Relaxed structures: Fm-3m MgO(100) on P4/nmm LaOBr(001)

2 cells of MgO(100) on 1 of LaOBr(001), with [010] along [100]; the film is strained by −1.0% and −1.0% in the plane and +0.8% along its normal. The learned potential PET-MAD placed the film on the substrate, for up to three pairs of terminations. DFT then relaxed up to 6 Å on each side of the interface, with the rest of the substrate held and the rest of the film rigid, and the same atoms of each slab alone.

The strained slab of Fm-3m MgO(100) alone (18 Mg and 18 O atoms), relaxed in r2SCAN+rVV10:
36
Lattice="4.1433 0 0 0 4.1433 0 0 0 30.24" pbc="T T F"
O 0 0.014 6.647
O 2.072 2.086 6.647
Mg 2.072 0.014 6.686
Mg 0 2.086 6.687
Mg 0 0.014 8.78
O 2.072 0.014 8.787
O 0 2.086 8.787
Mg 2.072 2.086 8.78
O 0 0.014 10.897
Mg 2.072 0.014 10.898
Mg 0 2.086 10.898
O 2.072 2.086 10.897
Mg 0 0.015 13.011
O 2.072 0.015 13.011
O 0 2.086 13.011
Mg 2.072 2.086 13.011
O 0 0.015 15.12
Mg 2.072 0.015 15.12
Mg 0 2.086 15.12
O 2.072 2.086 15.12
Mg 0 0.015 17.229
O 2.072 0.015 17.229
O 0 2.086 17.229
Mg 2.072 2.086 17.229
Mg 2.071 0.013 19.34
O 4.143 0.013 19.322
O 2.071 2.085 19.322
Mg 4.143 2.085 19.34
O 2.07 0.012 21.426
Mg 4.143 0.012 21.445
Mg 2.071 2.084 21.445
O 4.142 2.084 21.426
Mg 2.071 0.011 23.545
Mg 4.143 2.083 23.545
O 4.143 0.012 23.559
O 2.071 2.083 23.559
